Relaxed surfaces of AlGe2Si2As (P3m1)

Miller indices refer to the conventional cell with roughly a = 3.9 Å, c = 9.7 Å. A slab's termination, or an adsorbate's site, needn't be the most stable one. Unless it was free, the lattice is the bulk crystal's, which may come from another functional.

A (01-11) slab (5 Al, 5 As, 10 Ge and 10 Si atoms), relaxed in r2SCAN with the first 6 atoms held:
30
Lattice="3.9486 0 0 -1.9743 10.3176 0 0 0 27.6548" pbc="T T F"
Ge 0 4.579 13.413
Ge 1.974 7.98 13.426
As 1.974 1.02 13.455
Al 0 2.235 14.236
Si 1.974 5.712 14.223
Si 0 9.097 14.242
As -0.001 9.146 6.639
Ge 1.973 5.882 7.099
Ge -0.002 2.321 7.514
Si -0.001 7.055 7.698
Al 1.973 10.114 7.69
Si 1.972 3.614 7.817
Ge 0.002 6.862 10.154
As 1.975 10.173 10.182
Ge 1.976 3.417 10.279
Al 1.975 1.035 10.995
Si 0.001 4.611 10.992
Si 1.976 7.95 11.012
Ge 1.974 5.68 16.632
As 0 2.149 16.706
Ge 0 9.148 16.653
Si 0 6.862 17.352
Al 1.974 3.349 17.518
Si 1.974 10.211 17.525
Ge 0 6.907 19.8
Ge 0 0.068 19.935
As 1.974 3.168 20.043
Al 0 4.513 20.217
Si 1.974 8.061 20.328
Si 1.974 0.94 21.087

A (11-20) slab (6 Al, 6 As, 12 Ge and 12 Si atoms), relaxed in r2SCAN:
36
Lattice="6.8393 0 0 0 9.7345 0 0 0 23.7916" pbc="T T F"
Ge 5.591 5.704 6.726
As 1.076 8.76 6.666
Ge 3.337 2.566 6.762
Al 3.139 0.159 7.382
Si 0.867 6.59 7.448
Si 5.42 3.421 7.521
Al 0.089 9.594 8.801
Ge 0.144 2.352 8.927
Si 2.39 3.223 8.906
Si 4.669 6.382 8.881
As 4.632 8.758 8.927
Ge 2.394 5.617 8.971
Ge 3.491 2.41 10.897
Si 5.776 3.194 10.898
Ge 5.778 5.608 10.873
Si 1.216 6.395 10.942
As 1.205 8.77 10.861
Al 3.501 9.652 10.936
Si 4.635 6.395 12.849
Ge 0.072 2.41 12.894
Si 2.356 3.194 12.893
Ge 2.359 5.608 12.919
As 4.625 8.77 12.931
Al 0.081 9.652 12.855
Ge 5.814 5.617 14.821
Ge 3.564 2.352 14.865
Si 5.81 3.223 14.885
Si 1.249 6.382 14.911
As 1.212 8.758 14.865
Al 3.508 9.594 14.991
Si 2 3.421 16.271
Si 4.287 6.59 16.344
Al 6.559 0.159 16.41
Ge 6.757 2.566 17.03
Ge 2.171 5.704 17.065
As 4.496 8.76 17.125

A (10-10) slab (10 Al, 10 As, 20 Ge and 20 Si atoms), relaxed in r2SCAN with the first 28 atoms held:
60
Lattice="7.8973 0 0 0 9.7345 0 0 0 29.8783" pbc="T T F"
Ge 0 2.451 11.52
Ge 3.949 2.451 11.52
Al 0 9.701 11.52
Al 3.949 9.701 11.52
Si 1.974 3.251 12.659
Si 5.923 3.251 12.659
Ge 1.974 5.655 12.659
Ge 5.923 5.655 12.659
Si 0 6.438 13.799
Si 3.949 6.438 13.799
As 0 8.814 13.799
As 3.949 8.814 13.799
Ge 1.974 2.451 14.939
Ge 5.923 2.451 14.939
Al 1.974 9.701 14.939
Al 5.923 9.701 14.939
Si 0 3.251 16.079
Si 3.949 3.251 16.079
Ge 0 5.655 16.079
Ge 3.949 5.655 16.079
Si 1.974 6.438 17.219
Si 5.923 6.438 17.219
As 1.974 8.814 17.219
As 5.923 8.814 17.219
Ge 0 2.451 18.359
Ge 3.949 2.451 18.359
Al 0 9.701 18.359
Al 3.949 9.701 18.359
As 3.962 8.978 6.604
As 7.884 8.978 6.604
Si 4.768 7.029 7.469
Si 7.078 7.029 7.469
Ge 5.923 2.577 7.771
Al 5.923 0.007 7.939
Al 1.974 9.532 7.97
Ge 1.974 2.277 8.575
Si 4.072 3.243 9.199
Si 7.774 3.243 9.199
Ge 3.974 5.667 9.273
Ge 7.872 5.667 9.273
As 1.974 8.821 10.342
As 5.923 8.877 10.329
Si 1.974 6.455 10.371
Si 5.923 6.497 10.45
Si 1.974 3.297 19.438
Si 5.923 3.284 19.446
Ge 1.974 5.695 19.474
Ge 5.923 5.673 19.56
As 3.999 8.759 20.693
As 7.847 8.759 20.693
Si 0.054 6.216 20.81
Si 3.895 6.216 20.81
Al 1.974 0.164 21.272
Al 5.923 0.352 21.336
Ge 1.974 2.524 21.756
Ge 5.923 2.769 21.838
Si 0.111 3.861 22.322
Si 3.838 3.861 22.322
Ge 0.65 5.99 23.18
Ge 3.299 5.99 23.18

A (01-14) slab (6 Al, 6 As, 12 Ge and 12 Si atoms), relaxed in r2SCAN with the first 12 atoms held:
36
Lattice="3.9486 0 0 0 16.7887 0 0 0 23.9375" pbc="T T F"
Ge 0 6.993 10.926
Si 1.974 8.386 10.935
As 0 1.323 11.029
Al 1.974 2.767 10.967
Ge 0 12.566 10.959
Si 1.974 13.949 10.982
Ge 1.974 9.78 12.908
Si 0 11.172 12.918
Ge 1.974 15.352 12.942
As 1.974 4.11 13.012
Al 0 5.553 12.95
Si 0 16.735 12.965
Ge 0 1.292 6.766
Ge 0 6.863 6.795
As 0 12.302 6.808
Si 1.974 2.418 7.526
Si 1.974 8.021 7.497
Al 1.974 13.503 7.495
Al 0 0.033 8.912
Si 0 5.642 8.929
Ge 1.974 4.277 8.958
Ge 1.974 9.844 8.981
Si 0 11.211 8.958
As 1.974 15.348 9.048
Ge 0 1.391 14.909
Ge 0 12.519 14.904
Si 1.974 13.853 14.866
Si 1.974 2.775 14.983
As 0 6.963 15.001
Al 1.974 8.431 15.05
Ge 1.974 15.762 16.251
Si 0 5.08 16.355
Al 0 10.695 16.554
Si 0 0.099 16.966
Ge 1.974 3.952 17.127
As 1.974 9.52 17.266

A (10-11) slab (10 Al, 10 As, 20 Ge and 20 Si atoms), relaxed in r2SCAN with the first 30 atoms held:
60
Lattice="7.8973 0 0 1.9743 10.3176 0 0 0 30.0517" pbc="T T F"
As 3.949 7.56 11.22
As 7.897 7.56 11.22
Si 3.949 1.556 11.527
Si 7.897 1.556 11.527
Ge 3.949 3.824 12.324
Ge 7.897 3.824 12.324
Al 1.974 8.019 12.589
Al 5.923 8.019 12.589
Ge 3.949 0.046 13.413
Ge 7.897 0.046 13.413
Si 1.974 4.185 13.659
Si 5.923 4.185 13.659
As 1.974 6.426 14.446
As 5.923 6.426 14.446
Si 1.974 0.422 14.753
Si 5.923 0.422 14.753
Ge 1.974 2.691 15.55
Ge 5.923 2.691 15.55
Al 3.949 6.886 15.815
Al 7.897 6.886 15.815
Ge 3.949 9.23 16.639
Ge 7.897 9.23 16.639
Si 3.949 3.052 16.885
Si 7.897 3.052 16.885
As 3.949 5.293 17.672
As 7.897 5.293 17.672
Si 1.974 9.607 17.979
Si 5.923 9.607 17.979
Ge 3.949 1.557 18.776
Ge 7.897 1.557 18.776
Ge 7.863 1.618 6.627
Si 9.042 6.863 7.739
As 5.929 8.974 7.732
Si 6.749 6.845 7.83
As 1.969 9.052 7.821
Si 1.208 2.675 8.517
Si 6.684 2.672 8.527
Ge 5.974 4.933 9.042
Ge 1.917 4.959 9.024
Al 3.982 9.093 9.259
Al 7.869 9.142 9.287
Ge 1.958 1.118 10.21
Ge 5.936 1.157 10.242
Si 3.945 5.3 10.369
Si 7.898 5.331 10.466
Al 1.956 5.628 19.145
Al 5.906 5.579 19.086
Ge 5.879 8.022 19.726
Ge 1.97 8.054 19.867
Si 5.922 1.9 20.149
Si 1.987 2.021 20.104
As 1.675 4.14 21.107
As 5.949 4.155 21.122
Si 7.852 8.386 21.17
Si 3.959 8.275 21.259
Ge 2.84 0.181 21.416
Al 3.798 5.021 21.814
Ge 5.289 0.311 21.903
Al 6.429 6.609 22.155
Ge 4.241 6.957 23.285

A (01-12) slab (5 Al, 5 As, 10 Ge and 10 Si atoms), relaxed in r2SCAN with the first 11 atoms held:
30
Lattice="3.9486 0 0 0 11.8969 0 0 0 27.4499" pbc="T T F"
As 0 0.557 11.673
Al 1.974 1.938 12.096
Ge 1.974 9.214 12.556
Si 0 10.51 13.039
Ge 0 5.937 13.465
Si 1.974 7.247 13.938
As 1.974 2.523 14.471
Al 0 3.904 14.894
Ge 0 11.18 15.354
Si 1.974 0.579 15.837
Ge 1.974 7.903 16.263
Ge 1.974 5.314 6.673
Si 0 6.132 7.793
Si 1.974 3.476 8.274
Ge 0 2.12 8.401
As 1.974 10.412 8.578
Al 0 11.644 9.319
Ge 0 7.391 9.777
Si 1.974 8.695 10.194
Ge 1.974 4.002 10.699
Si 0 5.349 11.118
Si 0 9.206 16.652
As 0 4.563 17.255
Al 1.974 5.92 17.806
Ge 1.974 1.524 18.134
Si 0 2.739 18.81
Si 1.974 11.215 18.912
Ge 0 9.925 19.012
Al 0 7.628 19.937
As 1.974 6.314 20.259

A (01-13) slab (5 Al, 5 As, 10 Ge and 10 Si atoms), relaxed in r2SCAN with the first 10 atoms held:
30
Lattice="3.9486 0 0 -1.9743 14.1423 0 0 0 25.0794" pbc="T T F"
Ge 1.974 4.168 10.853
Si 0 5.545 11.058
Ge 1.974 9.681 11.668
Si 0 11.047 11.884
As 0 1.02 12.515
Al 1.974 2.457 12.656
Ge 0 6.648 13.207
Si 1.974 8.026 13.412
Ge 0 12.161 14.021
Si 1.974 13.527 14.238
Ge 1.975 4.691 6.591
Si 0.001 5.677 7.547
As 1.974 9.96 7.512
Al 0 11.047 8.357
Si 1.974 3.218 8.554
Ge 0 1.89 8.66
Ge 0 7.229 9.318
Si 1.975 8.59 9.506
As 0 12.699 10.117
Al 0 0.012 10.277
As 1.974 3.567 14.84
Al 0 5.016 15.13
Ge 1.974 9.124 15.554
Si 0 10.483 15.759
Ge 0 0.637 16.377
Si 1.975 1.956 16.57
Al 1.974 7.079 16.941
Si 1.975 12.671 17.437
As 0 5.797 17.464
Ge 0.001 11.437 18.01

A (10-13) slab (10 Al, 10 As, 20 Ge and 20 Si atoms), relaxed in r2SCAN with the first 24 atoms held:
60
Lattice="7.8973 0 0 1.9743 14.1423 0 0 0 25.4428" pbc="T T F"
Si 1.974 13.072 10.678
Si 5.923 13.072 10.678
As 1.974 6.893 10.791
As 5.923 6.893 10.791
Si 3.949 2.778 11.421
Si 7.897 2.778 11.421
Ge 1.974 10.868 11.668
Ge 5.923 10.868 11.668
Al 3.949 6.677 12.219
Al 7.897 6.677 12.219
Ge 3.949 0.585 12.423
Ge 7.897 0.585 12.423
Si 3.949 10.592 13.032
Si 7.897 10.592 13.032
As 3.949 4.413 13.145
As 7.897 4.413 13.145
Si 1.974 0.297 13.775
Si 5.923 0.297 13.775
Ge 3.949 8.388 14.021
Ge 7.897 8.388 14.021
Al 1.974 4.197 14.573
Al 5.923 4.197 14.573
Ge 3.949 12.247 14.776
Ge 7.897 12.247 14.776
Ge 3.946 5.217 7.545
Ge 7.9 5.214 7.545
Ge 3.949 2.729 7.767
Ge 7.9 2.729 7.768
Al 4.634 11.343 8.075
Al 7.209 11.348 8.074
Si 1.977 1.494 8.35
As 3.909 9.109 8.251
As 7.942 9.122 8.281
Si 5.923 1.5 8.357
Si 1.974 5.257 9.033
Si 5.923 5.259 9.024
Ge 3.916 13.392 9.291
Ge 7.93 13.394 9.291
Al 1.99 9.203 9.745
Al 5.913 9.152 9.713
Ge 1.975 3.16 10.164
Ge 5.922 3.167 10.168
Si 1.974 8.123 15.302
Si 5.923 8.124 15.305
As 5.921 1.958 15.525
As 1.976 1.839 15.661
Si 1.903 11.926 16.214
Si 5.994 11.926 16.214
Ge 2.074 5.953 16.406
Ge 5.823 5.954 16.406
Al 4.043 0.933 16.618
Al 7.803 0.919 16.603
Ge 1.859 9.67 17.148
Ge 6.041 9.672 17.151
Si 7.897 6.776 17.272
Si 3.95 8.664 17.682
Si 3.948 6.342 17.947
As 6.613 13.323 18.133
As 9.18 13.323 18.132
Si 7.899 8.806 18.483

A (11-21) slab (12 Al, 12 As, 24 Ge and 24 Si atoms), relaxed in r2SCAN with the first 28 atoms held:
72
Lattice="10.5048 0 0 -4.4528 12.9335 0 0 0 25.5296" pbc="T T F"
Ge 3.014 5.86 10.83
Ge 0.788 12.327 10.83
Si 4.482 3.954 10.986
Si 2.255 10.421 10.986
As 6.683 4.712 11.458
As 4.457 11.179 11.458
Al 8.247 2.839 11.634
Al 6.021 9.306 11.634
Ge 0.045 3.632 12.128
Ge -2.181 10.099 12.128
Si 1.528 1.732 12.287
Si -0.698 8.198 12.287
Ge 3.756 2.499 12.765
Ge 1.53 8.965 12.765
Si 5.224 0.593 12.92
Si 2.998 7.06 12.92
As 7.425 1.351 13.393
As 5.199 7.818 13.393
Al 6.763 5.945 13.569
Al 4.537 12.412 13.569
Ge 0.787 0.271 14.063
Ge -1.439 6.738 14.063
Si 0.044 4.837 14.222
Si -2.183 11.304 14.222
Ge 2.272 5.604 14.7
Ge 0.045 12.071 14.7
Si 3.74 3.699 14.855
Si 1.513 10.165 14.855
Ge 0.879 12.191 7.044
As 7.34 5.205 7.26
As 5.053 11.669 7.302
Si 2.84 10.974 7.759
Ge 0.753 4.225 7.957
Al 6.789 10.108 8.119
Ge -1.147 10.619 8.138
Al 8.846 3.535 8.178
Si 5.236 4.992 8.26
Si 1.99 2.44 8.872
Ge 4.358 2.81 8.861
Si 4.034 6.942 8.944
Ge 2.43 8.947 8.896
Si 5.797 0.794 8.956
Si 0.064 8.743 8.987
As 8.011 1.614 9.439
As 6.056 8.16 9.457
Al 7.461 6.149 9.564
Al 5.165 12.672 9.587
Ge 1.45 0.506 10.168
Ge -0.734 6.893 10.21
Si 0.826 5.028 10.304
Si -1.428 11.58 10.379
As 5.97 4.388 15.343
As 3.715 10.892 15.371
Al 7.584 2.509 15.666
Al 5.075 8.863 15.66
Ge -3.096 9.746 15.915
Si -1.411 8.094 16.044
Ge -0.574 3.484 16.105
Si 0.833 1.404 16.231
Ge 3.174 1.823 16.257
Si 1.917 6.788 16.818
Ge 0.676 8.992 16.751
Si 4.767 0.133 16.902
Al 6.062 6.03 17.128
Al 4.174 12.519 17.176
Ge -1.905 6.203 17.393
Si -2.494 11.384 17.489
As 6.818 1.161 17.577
As 4.195 7.52 17.63
Si 0.159 5.16 17.834
Ge 0.354 0.101 18.231
Ge -0.239 11.088 18.321

A (20-21) slab (14 Al, 14 As, 28 Ge and 28 Si atoms), relaxed in r2SCAN with the first 30 atoms held:
84
Lattice="7.8973 0 0 1.9743 19.767 0 0 0 25.7182" pbc="T T F"
As 1.974 7.695 10.739
As 5.923 7.695 10.739
Ge 3.949 1.231 10.761
Ge 7.897 1.231 10.761
Ge 3.949 14.369 10.754
Ge 7.897 14.369 10.754
Si 1.974 1.821 12.022
Si 5.923 1.821 12.022
Al 3.949 8.371 12.015
Al 7.897 8.371 12.015
Si 1.974 14.943 12.012
Si 5.923 14.943 12.012
Ge 1.974 4.189 12.438
Ge 5.923 4.189 12.438
Ge 3.949 10.819 12.445
Ge 7.897 10.819 12.445
As 1.974 17.282 12.423
As 5.923 17.282 12.423
Si 3.949 4.764 13.696
Si 7.897 4.764 13.696
Si 1.974 11.409 13.706
Si 5.923 11.409 13.706
Al 3.949 17.959 13.699
Al 7.897 17.959 13.699
Ge 1.974 0.639 14.129
Ge 5.923 0.639 14.129
As 3.949 7.103 14.107
As 7.897 7.103 14.107
Ge 1.974 13.777 14.122
Ge 5.923 13.777 14.122
Ge 1.975 2.209 7.092
As 3.957 8.553 7.111
As 7.898 8.551 7.107
Ge 1.927 13.949 7.415
Ge 5.924 1.323 7.586
Si 4.771 6.462 7.559
Si 7.08 6.466 7.568
Al 3.926 19.694 7.833
Ge 5.985 14.136 8.246
Al 1.977 9.024 8.538
Al 5.929 9.072 8.503
Si 3.821 15.18 8.504
Si 3.962 2.397 8.607
Si 7.886 2.396 8.607
Si 8.058 15.337 8.577
As 7.916 17.792 8.725
Ge 1.982 11.639 8.976
As 3.953 17.61 9.037
Ge 3.981 4.781 9.071
Ge 7.867 4.78 9.074
Ge 5.938 11.685 9.102
Al 6.048 18.442 10.214
Al 1.869 18.452 10.22
Si 1.976 5.369 10.296
Si 5.924 5.36 10.374
Si 3.911 12.023 10.382
Si 7.959 12.026 10.389
Si 3.958 1.307 15.328
Si 7.891 1.278 15.329
Al 2.005 7.472 15.507
Al 5.881 7.569 15.518
Si 7.918 14.208 15.484
Si 3.915 14.276 15.48
Ge 7.94 3.622 15.736
Ge 1.999 10.002 15.702
Ge 3.908 3.658 15.769
Ge 5.946 10.105 15.784
As 3.957 16.809 15.953
As 7.911 16.777 15.985
Si 3.925 11.099 16.576
Al 5.941 18.05 16.763
Al 1.979 18.051 16.763
Si 5.951 4.036 16.994
Si 1.948 3.967 17.128
Ge 8.816 12.496 17.103
Si 7.932 10.199 17.167
Ge 3.369 13.143 17.613
Ge 0.139 0.6 17.693
Ge 3.827 0.61 17.685
As 2.189 6.365 17.74
As 5.751 6.397 17.745
Al 7.937 7.461 17.838
Si 5.936 1.747 17.86
Si 1.976 1.964 18.681

A (11-22) slab (12 Al, 12 As, 24 Ge and 24 Si atoms), relaxed in r2SCAN with the first 26 atoms held:
72
Lattice="10.5048 0 0 0 13.6785 0 0 0 24.8972" pbc="T T F"
Ge 3.756 4.56 10.619
Ge 3.756 11.399 10.619
Si 4.482 2.28 10.913
Si 4.482 9.119 10.913
Ge 0.045 3.42 11.244
Ge 0.045 10.259 11.244
Si 0.786 1.14 11.545
Si 0.786 7.979 11.545
As 6.683 2.28 11.806
As 6.683 9.119 11.806
Al 7.505 0 12.14
Al 7.505 6.839 12.14
Ge 3.014 1.14 12.449
Ge 3.014 7.979 12.449
Si 3.74 5.699 12.743
Si 3.74 12.539 12.743
Ge 9.808 0 13.074
Ge 9.808 6.839 13.074
Si 0.044 4.56 13.374
Si 0.044 11.399 13.374
As 5.941 5.699 13.636
As 5.941 12.539 13.636
Al 6.763 3.42 13.969
Al 6.763 10.259 13.969
Ge 2.272 4.56 14.278
Ge 2.272 11.399 14.278
Ge 4.65 11.151 7.094
Si 5.891 3.195 7.385
Ge 0.867 3.399 7.546
Ge 2.184 10.422 7.497
As 8.399 2.578 7.926
As 8.23 9.338 7.863
Si 5.898 9.384 7.956
Si 2.159 1.583 8.433
Si 2.413 8.308 8.431
Ge 4.58 1.376 8.68
Ge 4.624 7.561 8.725
Al 8.92 0.426 8.841
Al 8.922 7.245 8.832
Si 5.374 5.221 8.971
Si 5.101 12.608 8.989
Ge 0.801 6.839 9.389
Ge 0.78 13.595 9.408
Si 1.506 4.513 9.686
Si 1.569 11.315 9.694
As 7.345 12.571 9.883
As 7.492 5.655 9.98
Al 8.245 10.26 10.2
Al 8.307 3.357 10.254
Si 3.029 9.14 14.577
Si 2.863 2.186 14.684
Ge 9.065 10.172 14.78
Ge 9.121 3.313 14.877
Si 9.871 7.94 15.189
Si 10.011 1.069 15.266
As 5.132 2.285 15.459
As 5.239 9.153 15.539
Al 6.042 6.872 15.861
Al 5.84 13.657 15.899
Si 2.603 6.161 16.126
Ge 8.308 13.365 16.224
Ge 1.481 8.317 16.289
Ge 1.598 1.119 16.541
Si 8.144 4.753 16.497
Si 2.227 12.343 16.484
Ge 8.347 7.027 16.846
Al 5.762 4.125 16.877
Si 8.764 11.189 16.994
Al 6.166 10.863 17.083
As 4.399 5.994 17.577
As 4.459 12.545 17.591
Ge 0.796 10.628 17.811

A (10-12) slab (10 Al, 10 As, 20 Ge and 20 Si atoms), relaxed in r2SCAN with the first 26 atoms held:
60
Lattice="7.8973 0 0 0 11.8969 0 0 0 27.9433" pbc="T T F"
Ge 1.974 0.04 11.173
Ge 5.923 0.04 11.173
Ge 1.974 8.005 11.197
Ge 5.923 8.005 11.197
Si 0 0.026 12.556
Si 3.949 0.026 12.556
Al 0 4.006 12.566
Al 3.949 4.006 12.566
Si 0 8.004 12.589
Si 3.949 8.004 12.589
As 0 1.969 13.922
As 3.949 1.969 13.922
Ge 0 6.039 13.995
Ge 3.949 6.039 13.995
Ge 0 9.971 13.971
Ge 3.949 9.971 13.971
Al 1.974 2.04 15.364
Al 5.923 2.04 15.364
Si 1.974 6.038 15.387
Si 5.923 6.038 15.387
Si 1.974 9.957 15.354
Si 5.923 9.957 15.354
As 1.974 0.003 16.72
As 5.923 0.003 16.72
Ge 1.974 8.005 16.769
Ge 5.923 8.005 16.769
Si 4.698 3.46 7.83
Si 7.054 3.462 7.832
As 3.966 5.658 8.101
As 7.839 5.714 8.102
Ge 0.018 10.306 8.164
Ge 3.952 10.457 8.176
Ge 0 1.33 8.376
Ge 3.901 1.314 8.481
Al 7.89 8.064 9.201
Al 1.984 5.821 9.598
Al 5.862 5.923 9.649
Si 1.928 1.927 9.741
Si 2.002 10.037 9.734
Si 5.908 10.05 9.702
Si 5.926 2.086 9.777
As 1.967 3.891 11.095
As 5.925 4.002 11.189
Ge 5.879 4.052 16.735
Ge 2.004 4.108 16.831
Si 7.857 4.11 18.138
Si 3.999 4.261 18.225
Si 3.989 7.975 18.203
Si 7.881 8.087 18.183
Al 0.032 11.818 18.229
Al 3.918 11.815 18.223
Ge 6.873 6.087 19.063
Ge 3.82 2.23 19.524
Ge 0.027 2.191 19.584
As 3.681 9.837 19.677
As 0.224 9.864 19.739
Ge 4.435 6.121 19.782
Al 5.881 10.601 20.078
Si 5.849 1.206 20.154
Si 1.943 1.063 20.48

A (11-23) slab (14 Al, 14 As, 28 Ge and 28 Si atoms), relaxed in r2SCAN with the first 30 atoms held:
84
Lattice="11.8969 0 0 -3.9317 13.1013 0 0 0 25.7927" pbc="T T F"
Si 9.314 0.415 10.815
Si 0.681 2.585 10.785
Al 4.006 4.772 10.794
Si 7.349 6.966 10.815
Si -1.285 9.135 10.785
Al 2.04 11.323 10.794
As 2.625 3.168 12.02
As 0.659 9.718 12.02
Ge 11.282 1.005 12.065
Ge 6.039 5.383 12.086
Ge 9.316 7.556 12.065
Ge 4.073 11.933 12.086
Al 4.006 1.202 12.481
Si 7.349 3.395 12.502
Si -1.285 5.565 12.472
Al 2.04 7.753 12.481
Si 5.383 9.946 12.502
Si -3.251 12.116 12.472
As 0.659 6.148 13.707
As -1.307 12.699 13.707
Ge 6.039 1.812 13.773
Ge 9.316 3.986 13.751
Ge 4.073 8.363 13.773
Ge 7.35 10.536 13.751
Si 10.612 1.995 14.158
Al 2.04 4.182 14.168
Si 5.383 6.376 14.188
Si 8.646 8.545 14.158
Al 0.074 10.733 14.168
Si 3.417 12.926 14.188
As 5.858 0.49 6.791
Ge -0.155 12.06 6.959
Ge 8.665 9.933 7.128
Si 2.129 4.03 7.507
Al 3.603 12.278 7.828
Si 9.188 7.824 7.985
Si 0.536 10.056 8.015
Al 5.589 5.991 8.106
Si 10.795 1.76 8.294
As 4.409 3.889 8.513
Ge 1.301 1.89 8.577
Ge 8.054 5.812 8.62
As 2.795 10.098 8.574
Ge 5.953 12.641 8.624
Ge -0.438 7.937 8.671
Al 5.823 1.8 8.901
Si 0.94 5.833 9.027
Al 4.221 8.076 9.025
Si 7.342 10.595 9.043
Si -1.309 12.831 8.997
Si 9.472 3.707 9.178
As 4.554 0.242 10.33
Ge -2.579 11.2 10.308
Ge 7.886 2.343 10.375
Ge -0.572 4.58 10.432
As 2.657 6.739 10.38
Ge 6.066 9.006 10.387
Ge 9.372 0.374 15.391
As 0.728 2.515 15.415
As -1.317 9.064 15.388
Ge 2.031 11.466 15.449
Ge 7.268 7.022 15.516
Ge 4.066 4.859 15.56
Si 8.688 5.004 15.94
Al -0.007 7.022 15.927
Si 3.486 9.284 15.891
Si 6.816 11.526 15.899
Al 2.026 0.419 15.96
Si 5.404 2.712 15.968
Ge 4.424 0.614 16.783
Ge 7.613 3.008 16.799
Si 3.784 6.796 17.148
Si 5.711 8.048 17.17
Ge 1.796 8.174 17.244
Al -0.605 3.341 17.289
Ge 5.158 10.403 17.265
As -1.432 5.614 17.385
Al -1.382 10.489 17.38
As -3.303 12.119 17.408
Si 8.861 1.117 17.679
Si 1.815 11.966 17.793
As 10.85 1.566 18.811
Ge 0.682 10.028 18.792
Ge 4.023 12.196 18.852
